Relaxed structures from a DFT study of interstitial O in a stack of amorphous HfO2 between TaN(001) electrodes with 4.8 more O per nm²

They can include metastable forms and reference structures, such as a clean host or a free molecule. Learned potentials proposed many of the starting structures, and made any amorphous part.

A periodic cell (Hf57N65O127Ta65), relaxed in r2SCAN:
314
Lattice="11.2093 0 0 0 11.2093 0 -0.2153 0.2225 28.7962" pbc="T T T"
Ta 10.709 0.143 0.024
N 5.786 1.313 0.039
Ta 7.027 6.277 -0.001
Ta 3.631 1.131 0.051
Ta 7.841 1.897 0.077
Ta 1.014 2.769 0.117
Ta 5.48 3.554 0.065
Ta 9.664 4.269 0.128
Ta 1.888 9.763 0.079
N 4.095 10.147 0.119
N 8.311 10.803 0.102
N 3.226 3.231 0.182
N 0.538 4.881 0.207
N 4.983 5.709 0.165
N 9.198 6.587 0.206
N 2.29 7.628 0.24
N 6.789 8.36 0.182
N 10.976 9.233 0.158
N 2.805 5.419 1.548
Ta 7.576 3.924 2.046
N 0.147 7.062 1.996
N 6.161 10.373 2.023
Ta 1.529 0.51 2.074
N 3.627 1.245 2.141
Ta 10.23 2.344 2.078
N 4.514 7.974 2.098
N 8.917 8.779 2.072
N 7.017 6.064 2.233
Ta 5.838 1.335 2.307
N 8.055 1.773 2.308
Ta 3.135 3.46 2.311
N 5.377 3.562 2.294
Ta 0.781 5.002 2.336
Ta 9.155 6.657 2.332
Ta 2.372 7.336 2.337
Ta 6.754 8.294 2.339
Ta 11.11 9.202 2.34
N 2.026 9.529 2.291
Ta 4.05 10.235 2.258
Ta 8.246 10.806 2.263
N 10.515 0.103 2.356
N 1.115 2.747 2.393
N 9.757 4.468 2.421
Ta 4.8 5.729 2.379
N 1.585 0.617 4.308
Ta 3.756 0.915 4.254
N 10.095 2.202 4.311
N 7.492 4.025 4.315
Ta 0.345 7.007 4.281
Ta 4.532 7.771 4.31
Ta 6.284 10.599 4.344
Ta 7.216 6.244 4.449
N 9.455 6.499 4.448
Ta 8.715 8.597 4.381
N 8.496 10.854 4.411
Ta 7.949 1.864 4.521
N 3.13 3.08 4.519
Ta 5.241 3.641 4.499
Ta 2.815 5.334 4.524
N 2.409 7.609 4.537
N 10.862 9.063 4.486
Ta 1.782 9.716 4.496
N 4.073 9.998 4.54
Ta 10.63 0.095 4.615
N 5.793 1.54 4.584
Ta 0.997 2.646 4.65
N 0.625 4.838 4.562
N 6.552 8.427 4.606
Ta 9.7 4.359 4.668
N 5.05 5.758 4.681
N 3.494 0.978 6.482
N 0.247 7.079 6.539
Ta 1.376 0.639 6.607
Ta 10.088 2.42 6.636
Ta 7.707 3.978 6.582
Ta 9.252 6.652 6.599
N 4.478 7.978 6.583
N 8.772 8.697 6.599
Ta 10.925 9.313 6.626
N 6.27 10.557 6.552
Ta 8.496 10.787 6.601
N 7.889 1.775 6.666
Ta 3.341 3.111 6.729
N 5.528 3.666 6.678
Ta 0.52 4.852 6.731
N 2.721 5.232 6.703
N 7.089 6.156 6.653
Ta 2.463 7.391 6.685
N 1.922 9.624 6.682
Ta 5.617 1.452 6.798
Ta 6.556 8.346 6.834
Ta 4.092 10.141 6.829
N 1.077 2.779 6.94
Ta 4.905 5.786 6.933
N 10.489 0.262 6.991
N 9.701 4.555 7.035
N 0.618 5.284 8.742
N 8.388 10.795 8.715
N 1.552 0.459 8.786
Ta 3.773 0.879 8.825
Ta 8.045 2.02 8.796
N 10.137 2.394 8.787
N 7.564 4.032 8.753
Ta 7.185 6.163 8.842
N 9.239 6.705 8.76
N 2.34 7.475 8.806
N 10.975 9.176 8.834
Ta 6.296 10.305 8.8
N 3.071 3.064 8.852
Ta 5.226 3.608 8.904
Ta 2.877 5.308 8.925
Ta 4.564 7.751 8.907
Ta 2.144 9.645 8.918
N 5.941 1.409 8.956
N 6.878 8.259 9.034
N 4.214 9.89 9.078
N 5.036 5.681 9.245
Ta 10.402 11.19 9.177
Ta 1.019 2.388 9.435
Ta 0.113 7.171 9.412
Ta 9.937 4.467 9.478
Ta 8.864 8.686 9.719
O 11.088 1.026 10.681
O 7.937 1.919 10.739
O 0.221 3.746 10.699
O 7.171 5.865 10.808
O 10.344 6.034 10.845
O 6.281 10.452 10.801
O 4.079 0.693 10.894
O 5.15 3.422 10.872
O 2.809 5.078 10.924
O 2.283 9.695 10.945
O 9.538 10.228 10.893
O 4.632 7.813 11.018
O 2.002 2.153 11.135
O 1.079 7.331 11.087
O 9.054 4.146 11.227
Hf 6.045 1.248 11.342
O 8.561 8.022 11.495
Hf 5.26 5.911 11.561
Hf 4.316 9.889 11.586
Hf 0.896 5.341 11.977
Hf 3.47 3.098 12.279
Hf 8.635 5.974 12.328
Hf 0.826 1.026 12.492
Hf 8.734 2.654 12.571
Hf 1.439 8.638 12.618
O 0.304 10.328 12.693
Hf 9.423 9.553 12.817
O 7.485 1.094 12.911
O 5.176 2.289 13.034
O 6.5 6.703 12.993
O 5.299 10.883 13.037
O 7.588 4.297 13.111
O 4.38 4.89 13.078
O 1.909 4.074 13.249
O 10.602 8.023 13.204
O 10.516 1.983 13.329
O 3.296 9.176 13.303
O 2.587 1.396 13.425
O 10.514 5.407 13.385
O 1.717 6.611 13.438
O 7.776 8.981 14.113
Hf 5.975 0.985 14.296
O 9.466 10.84 14.409
Hf 3.059 5.253 14.62
O 4.323 6.987 14.7
O 8.55 2.677 14.751
O 8.428 6.275 14.773
Hf -0.074 6.781 14.831
Hf 6.402 7.553 14.769
O 1.303 8.642 14.872
Hf 7.414 4.338 15.102
O 0.689 0.47 15.173
O 3.36 3.234 15.215
Hf 2.554 1.236 15.431
Hf 9.986 1.435 15.421
Hf 3.375 8.598 15.397
O 4.467 0.676 15.637
O 5.273 9.252 15.712
O 7.105 0.205 15.796
O 1.656 6.2 15.889
O 10.102 8.373 15.852
Hf 8.375 9.818 15.903
O 6.13 3.061 15.988
O 6.334 5.927 16.113
Hf 0.429 9.851 16.205
O -0.071 2.871 16.256
O 2.565 10.342 16.533
O 10.548 5.749 16.676
O 7.447 8.132 16.658
O 3.786 5.185 16.795
O 9.918 10.868 16.83
O 8.427 4.379 16.93
Hf 8.658 6.513 16.893
Hf 4.323 3.254 17.034
Hf 5.535 10.787 17.11
O 2.672 2.019 17.298
O 3.547 7.706 17.28
O 8.977 1.846 17.48
Hf 10.413 3.928 17.67
O 5.424 1.601 17.889
Hf 2.144 6.251 17.877
Hf 5.29 6.436 17.879
O 0.889 8.878 17.923
O 7.274 10.241 17.956
Hf 7.249 2.775 18.096
O 0.806 0.478 18.19
O 5.747 4.304 18.444
O 1.276 4.366 18.436
O 9.49 7.619 18.378
Hf 10.048 0.477 18.741
O 7.377 6.333 18.655
Hf 2.332 10.299 18.757
O 4.486 10.621 18.853
Hf 1.697 2.311 19.032
O 5.66 8.115 19.114
Hf 7.702 8.555 19.076
O 10.871 2.464 19.152
O 3.771 5.959 19.195
O 3.658 3.108 19.266
O 8.507 3.709 19.398
O 1.01 6.8 19.534
O 9.4 9.878 19.477
Hf 10.904 8.415 19.611
O 6.812 1.639 19.816
Hf 4.723 1.342 19.87
O 2.695 0.816 20.013
O 0.765 10.091 20.15
O 2.959 8.99 20.176
O 10.332 5.024 20.323
O 9.19 1.191 20.442
Hf 4.564 4.534 20.4
Hf 8.24 5.456 20.407
O 8.539 7.431 20.742
Hf 4.873 9.087 20.805
Hf 10.023 2.96 21.001
O 7.077 9.489 20.968
Hf 1.117 5.403 21.052
Hf 7.505 0.382 21.301
O 1.02 3.198 21.256
O 6.377 4.965 21.255
O 5.334 11.299 21.389
O 4.914 2.762 21.514
O 3.104 5.021 21.668
O 4.825 7.414 21.832
O 10.908 8.44 21.751
Hf 1.726 9.523 21.894
O 8.604 4.181 22.133
O 1.927 7.231 22.126
Hf 8.657 8.627 22.383
O 3.631 9.916 22.425
O 8.964 10.639 22.422
O 0.922 11.264 22.645
O 7.248 1.706 22.727
O 10.408 1.928 22.675
Hf 6.347 3.532 22.844
O 0.146 5.367 22.768
Hf 3.737 6.431 23.15
O 9.37 6.894 23.182
Hf 4.452 0.297 23.34
Hf 1.087 2.362 23.288
Hf 0.325 7.37 23.51
Hf 10.41 11.131 23.725
O 2.861 1.429 23.948
O 4.838 4.733 23.873
Hf 9.442 4.909 23.866
O 7.434 8.431 24.012
O 1.498 9.022 24.039
O 6.244 10.841 24.009
O 10.071 9.075 24.213
O 5.315 2.147 24.339
O 2.128 3.823 24.317
O 4.561 7.949 24.531
O 7.598 3.494 24.556
O 10.772 3.564 24.641
O 2.163 6.611 24.616
O 9.07 1.013 24.806
O 0.504 1.15 24.985
Hf 7.129 1.334 25.039
O 8.09 5.853 25.013
O 3.762 10.441 25.024
O 10.698 6.269 25.094
Hf 3.916 3.401 25.348
Hf 8.97 7.67 25.322
Hf 6.068 9.273 25.296
Hf 2.861 8.432 25.513
Hf 0.993 4.898 25.677
Hf 2.251 0.394 25.781
Hf 10.064 2.268 26.288
Hf 7.359 4.507 26.397
O 7.838 8.951 26.53
O 6.346 11.172 26.505
O 2.873 4.712 26.581
O 3.386 1.718 26.686
O 7.81 2.251 26.784
O 5.381 3.793 26.759
O 9.388 4.34 26.822
O 1.896 9.857 26.794
O 10.325 0.36 26.948
O 0.642 3.208 26.896
O 6.728 6.409 26.939
O 1.046 6.505 27.077
O 3.521 7.239 27.073
O 10.038 8 27.055
O 5.053 9.131 27.065
Ta 2.624 5.829 28.264
Ta 5.979 10.591 28.332
Ta 8.696 8.915 28.376
N 1.353 0.935 28.562
N 9.802 2.402 28.638
N 7.32 4.336 28.621
Ta -0.04 7.264 28.588
Ta 4.342 8.129 28.682

A periodic cell (Hf57N65O126Ta65), relaxed in r2SCAN:
313
Lattice="11.2093 0 0 0 11.2093 0 -0.2153 0.2225 28.7962" pbc="T T T"
Ta 10.72 0.134 0.027
N 5.817 1.32 0.035
Ta 7.034 6.286 0.008
Ta 3.683 1.132 0.057
Ta 7.869 1.913 0.084
Ta 1.039 2.763 0.111
Ta 5.481 3.539 0.058
Ta 9.682 4.317 0.123
N 4.994 5.713 0.145
Ta 1.906 9.769 0.081
N 4.106 10.144 0.116
N 8.364 10.784 0.102
N 3.251 3.223 0.173
N 0.585 4.896 0.213
N 9.243 6.607 0.191
N 2.308 7.627 0.249
N 6.819 8.365 0.191
N 10.988 9.224 0.174
N 2.833 5.421 1.536
N 6.202 10.39 1.977
Ta 1.526 0.494 2.074
Ta 10.254 2.372 2.078
Ta 7.649 3.982 2.053
N 0.178 7.073 2.062
N 4.554 7.97 2.094
N 3.627 1.221 2.151
N 6.982 6.094 2.2
N 8.948 8.739 2.162
Ta 8.258 10.868 2.249
N 10.508 0.142 2.345
Ta 5.84 1.35 2.309
N 8.061 1.823 2.337
Ta 3.193 3.452 2.31
N 5.44 3.576 2.272
Ta 0.864 5.003 2.339
Ta 9.168 6.516 2.297
Ta 11.149 9.254 2.346
N 2.083 9.535 2.287
Ta 4.126 10.229 2.268
N 1.156 2.751 2.367
N 9.865 4.463 2.405
Ta 4.803 5.728 2.364
Ta 2.417 7.355 2.352
Ta 6.778 8.297 2.359
N 1.633 0.599 4.301
Ta 3.802 0.949 4.281
N 10.17 2.26 4.331
Ta 0.418 7.028 4.315
Ta 4.548 7.791 4.339
Ta 6.317 10.6 4.325
N 7.548 4.025 4.352
Ta 7.235 6.277 4.377
Ta 8.697 8.625 4.408
N 8.537 10.846 4.403
N 3.173 3.105 4.538
Ta 5.303 3.61 4.484
N 0.709 4.856 4.545
Ta 2.86 5.354 4.502
N 9.471 6.631 4.464
N 10.884 9.086 4.48
Ta 1.859 9.688 4.492
N 4.122 10.004 4.541
Ta 10.673 0.109 4.585
N 5.895 1.525 4.596
Ta 8.08 1.85 4.578
Ta 1.05 2.654 4.619
Ta 9.747 4.472 4.594
N 2.467 7.569 4.644
N 6.564 8.426 4.621
N 5.084 5.751 4.675
N 3.546 0.962 6.503
N 6.33 10.601 6.527
Ta 1.396 0.646 6.603
Ta 10.104 2.475 6.644
N 5.605 3.671 6.647
Ta 7.803 4.077 6.605
N 7.17 6.202 6.636
N 0.253 7.055 6.634
N 4.492 7.916 6.612
N 8.832 8.707 6.578
Ta 10.976 9.331 6.617
Ta 8.52 10.87 6.599
N 7.902 1.856 6.698
Ta 0.511 4.8 6.681
N 2.776 5.31 6.742
Ta 9.375 6.526 6.681
N 1.994 9.7 6.67
Ta 5.655 1.485 6.82
Ta 3.385 3.138 6.751
Ta 6.639 8.396 6.836
Ta 4.213 10.102 6.832
N 10.52 0.278 6.93
N 1.111 2.77 6.876
Ta 2.343 7.525 6.905
Ta 5.012 5.763 6.962
N 9.778 4.541 7.425
N 8.415 10.839 8.716
N 1.563 0.518 8.75
Ta 3.778 0.945 8.826
Ta 8.061 2.046 8.794
N 10.15 2.259 8.787
N 7.573 4.07 8.799
N 9.283 6.807 8.839
Ta 6.315 10.337 8.79
N 3.08 3.04 8.867
Ta 5.285 3.616 8.887
N 0.676 5.01 8.895
Ta 7.174 6.17 8.889
Ta 4.61 7.819 8.93
N 10.95 9.204 8.866
Ta 2.004 9.496 8.895
N 5.96 1.432 8.993
Ta 2.813 5.225 9.011
Ta 0.417 7.19 8.957
N 2.562 7.355 9.104
N 6.855 8.283 9.055
N 4.131 9.957 9.067
Ta 10.427 11.175 9.185
N 4.971 5.704 9.274
Ta 0.951 2.429 9.501
Ta 9.841 4.393 9.452
Ta 8.799 8.7 9.636
O -0.07 0.931 10.707
O 7.977 2.22 10.79
O 6.237 10.52 10.797
O 4.051 0.781 10.918
O 5.145 3.453 10.875
O 11.014 3.495 10.908
O 7.186 5.876 10.88
O 9.527 10.236 10.854
O 2.663 4.936 10.953
O 0.673 7.165 11.014
O 2.212 9.606 10.95
O 9.777 5.481 11.115
O 4.696 7.858 11.061
O 1.919 2.205 11.185
Hf 6.047 1.319 11.302
O 8.492 8.103 11.433
Hf 5.29 5.924 11.547
Hf 4.258 9.914 11.562
Hf 0.676 5.242 11.954
Hf 3.45 3.103 12.264
Hf 0.84 0.929 12.525
Hf 8.619 6.282 12.536
Hf 1.348 8.51 12.504
Hf 8.815 2.584 12.614
O 0.231 10.22 12.713
Hf 9.365 9.597 12.791
O 7.535 1.053 12.855
O 5.223 2.308 13.024
O 7.884 4.32 13.008
O 4.351 4.896 13.044
O 5.26 10.853 13.048
O 6.496 6.648 13.074
O 1.859 4.059 13.248
O 10.344 7.899 13.187
O 3.196 9.145 13.258
O 2.607 1.344 13.408
O 10.559 1.917 13.38
O 1.631 6.584 13.354
O 10.52 5.353 13.524
O 7.732 8.963 14.107
Hf 5.981 0.952 14.258
O 9.445 10.825 14.424
Hf 3.003 5.23 14.563
O 8.501 2.603 14.727
O 4.271 6.983 14.668
O 8.441 6.28 14.804
Hf 6.314 7.579 14.814
O 1.206 8.607 14.819
Hf -0.105 6.77 14.865
Hf 7.437 4.342 15.034
O 0.677 0.462 15.152
O 3.359 3.224 15.166
Hf 3.295 8.582 15.334
Hf 2.555 1.218 15.414
Hf 9.981 1.424 15.471
O 4.477 0.695 15.618
O 5.197 9.25 15.683
O 7.086 0.178 15.777
O 1.647 6.206 15.856
O 10.048 8.367 15.871
Hf 8.362 9.794 15.905
O 6.145 3.082 15.957
O 6.311 5.911 16.085
Hf 0.397 9.842 16.172
O -0.112 2.884 16.28
O 2.537 10.33 16.476
O 7.382 8.121 16.647
O 10.541 5.776 16.744
O 3.757 5.171 16.778
O 9.906 10.859 16.838
O 8.416 4.368 16.856
Hf 8.624 6.518 16.903
Hf 4.329 3.254 16.987
Hf 5.515 10.78 17.084
O 2.67 2.028 17.264
O 3.519 7.696 17.251
O 8.962 1.822 17.483
Hf 10.386 3.945 17.715
O 5.423 1.598 17.863
Hf 2.129 6.244 17.853
Hf 5.261 6.429 17.863
O 0.866 8.886 17.895
O 7.252 10.227 17.943
Hf 7.236 2.777 18.058
O 0.805 0.489 18.151
O 5.737 4.304 18.418
O 1.266 4.363 18.434
O 9.449 7.648 18.377
O 7.356 6.33 18.644
Hf 2.313 10.302 18.729
Hf 10.055 0.464 18.758
O 4.464 10.623 18.823
Hf 1.697 2.313 19.001
O 5.631 8.108 19.11
Hf 7.668 8.56 19.091
O 10.873 2.452 19.155
O 3.657 3.103 19.242
O 3.753 5.952 19.179
O 8.53 3.738 19.326
O 0.998 6.809 19.511
O 9.372 9.885 19.494
Hf 10.891 8.419 19.592
Hf 4.717 1.342 19.848
O 6.805 1.66 19.799
O 2.685 0.816 19.985
O 0.733 10.115 20.116
O 2.932 9.006 20.162
O 10.335 5.023 20.293
O 9.183 1.206 20.439
Hf 4.556 4.525 20.384
Hf 8.232 5.452 20.396
O 8.509 7.421 20.747
Hf 4.849 9.093 20.799
Hf 10.034 2.964 21.002
Hf 1.121 5.411 21.035
O 7.056 9.491 20.965
O 6.372 4.953 21.235
Hf 7.495 0.391 21.289
O 1.017 3.205 21.254
O 5.323 11.304 21.372
O 4.9 2.76 21.502
O 3.105 5.023 21.656
O 10.904 8.444 21.728
O 4.814 7.425 21.827
Hf 1.705 9.543 21.877
O 8.607 4.186 22.112
O 1.921 7.226 22.106
Hf 8.652 8.632 22.382
O 3.612 9.93 22.411
O 8.951 10.647 22.415
O 0.909 11.275 22.624
O 7.241 1.709 22.716
O 10.403 1.941 22.677
O 0.137 5.367 22.744
Hf 6.336 3.53 22.84
Hf 3.734 6.432 23.144
O 9.376 6.901 23.175
Hf 4.441 0.302 23.338
Hf 1.088 2.379 23.292
Hf 0.327 7.37 23.491
Hf 10.401 11.145 23.716
O 2.857 1.441 23.949
O 4.836 4.739 23.862
Hf 9.441 4.914 23.857
O 7.443 8.437 24.013
O 1.495 9.024 24.012
O 6.232 10.848 24.009
O 10.072 9.085 24.197
O 5.314 2.153 24.331
O 2.129 3.837 24.316
O 7.596 3.508 24.546
O 4.561 7.965 24.525
O 10.775 3.575 24.639
O 2.164 6.618 24.603
O 9.067 1.02 24.807
O 0.504 1.156 24.973
Hf 7.127 1.341 25.047
O 8.104 5.864 25.01
O 3.744 10.451 25.022
O 10.707 6.274 25.081
Hf 3.917 3.405 25.349
Hf 8.989 7.677 25.322
Hf 6.081 9.279 25.298
Hf 2.855 8.444 25.499
Hf 0.996 4.909 25.681
Hf 2.243 0.409 25.798
Hf 10.067 2.279 26.292
Hf 7.367 4.522 26.399
O 7.862 8.955 26.531
O 6.374 11.176 26.506
O 2.881 4.726 26.576
O 3.403 1.728 26.681
O 7.825 2.264 26.783
O 5.389 3.792 26.752
O 9.399 4.355 26.82
O 1.894 9.861 26.791
O 10.349 0.377 26.949
O 0.653 3.215 26.892
O 6.741 6.417 26.94
O 10.073 8.02 27.047
O 1.058 6.525 27.07
O 3.524 7.271 27.066
O 5.088 9.141 27.072
Ta 2.647 5.845 28.258
Ta 5.999 10.583 28.345
Ta 8.722 8.919 28.369
N 1.386 0.939 28.564
N 9.82 2.419 28.646
N 7.322 4.341 28.622
Ta -0.01 7.274 28.592
Ta 4.355 8.146 28.685
